Relaxed surfaces of HfB2 (P6/mmm)

Miller indices refer to the conventional cell with roughly a = 3.1 Å, c = 3.5 Å. A slab's termination, or an adsorbate's site, needn't be the most stable one. Unless it was free, the lattice is the bulk crystal's, which may come from another functional.

A (10-11) slab (8 B and 4 Hf atoms), relaxed in r2SCAN:
12
Lattice="3.1365 0 0 1.5682 4.414 0 0 0 22.1369" pbc="T T F"
B 1.568 0.95 7.608
Hf 3.136 2.762 7.855
B 3.136 0.322 8.123
B 1.568 3.578 9.616
Hf 1.568 1.083 10.026
B 3.136 2.997 10.319
B 3.136 1.887 11.818
Hf 1.568 3.802 12.11
B 1.568 1.307 12.521
B 1.568 0.148 14.014
Hf 3.136 2.122 14.282
B 1.568 3.934 14.528

A (10-11) slab with CO added as an adsorbate (24 B, 1 C, 12 Hf and 1 O atoms), relaxed in r2SCAN with the first 18 atoms held:
38
Lattice="4.7047 4.414 0 -4.7047 4.414 0 0 0 22.1369" pbc="T T F"
B -3.136 5.364 6.358
B 0 5.364 6.358
B 3.136 5.364 6.358
Hf 0 2.762 6.605
Hf -1.568 7.177 6.605
Hf 1.568 7.177 6.605
B 0 0.322 6.873
B -1.568 4.736 6.873
B 1.568 4.736 6.873
B -1.568 3.578 8.366
B 1.568 3.578 8.366
B 0 7.992 8.366
Hf -3.136 5.497 8.776
Hf 0 5.497 8.776
Hf 3.136 5.497 8.776
B -3.136 2.997 9.069
B 0 2.997 9.069
B 3.136 2.997 9.069
B -0.002 1.883 10.548
B -1.566 6.297 10.548
B 1.568 6.309 10.564
Hf -1.569 3.802 10.859
Hf 1.568 3.8 10.905
Hf 0.001 8.216 10.859
B -3.137 5.731 11.262
B 0.002 5.732 11.261
B 3.134 5.732 11.261
B -0.051 4.597 12.731
B 3.187 4.597 12.731
B -3.137 4.589 12.786
Hf -0.031 2.086 12.974
Hf -1.538 6.501 12.974
Hf 1.568 6.569 13.027
B -1.558 3.968 13.286
B -0.01 8.382 13.286
B 1.568 4.078 13.371
C 1.569 3.988 14.824
O 1.57 3.94 15.982

A (10-11) slab with CO added as an adsorbate (24 B, 1 C, 12 Hf and 1 O atoms), relaxed in r2SCAN with the first 18 atoms held:
38
Lattice="4.7047 4.414 0 -4.7047 4.414 0 0 0 22.1369" pbc="T T F"
B -3.136 5.364 6.358
B 0 5.364 6.358
B 3.136 5.364 6.358
Hf 0 2.762 6.605
Hf -1.568 7.177 6.605
Hf 1.568 7.177 6.605
B 0 0.322 6.873
B -1.568 4.736 6.873
B 1.568 4.736 6.873
B -1.568 3.578 8.366
B 1.568 3.578 8.366
B 0 7.992 8.366
Hf -3.136 5.497 8.776
Hf 0 5.497 8.776
Hf 3.136 5.497 8.776
B -3.136 2.997 9.069
B 0 2.997 9.069
B 3.136 2.997 9.069
B -0.001 1.89 10.567
B -1.571 6.3 10.562
B 1.57 6.306 10.566
Hf 1.575 3.798 10.836
Hf -0.005 8.215 10.839
Hf -1.575 3.804 10.891
B -3.139 5.728 11.256
B -0.004 5.727 11.259
B 3.14 5.727 11.272
B -3.17 4.6 12.704
B 0.027 4.586 12.72
B 3.137 4.553 12.701
Hf -1.564 6.561 13.029
Hf 0.04 2.098 13.111
Hf 1.533 6.512 13.053
B 1.567 3.975 13.238
B -1.586 4.079 13.335
B 0.004 8.368 13.254
C -1.664 3.035 14.484
O -0.696 2.495 15.107
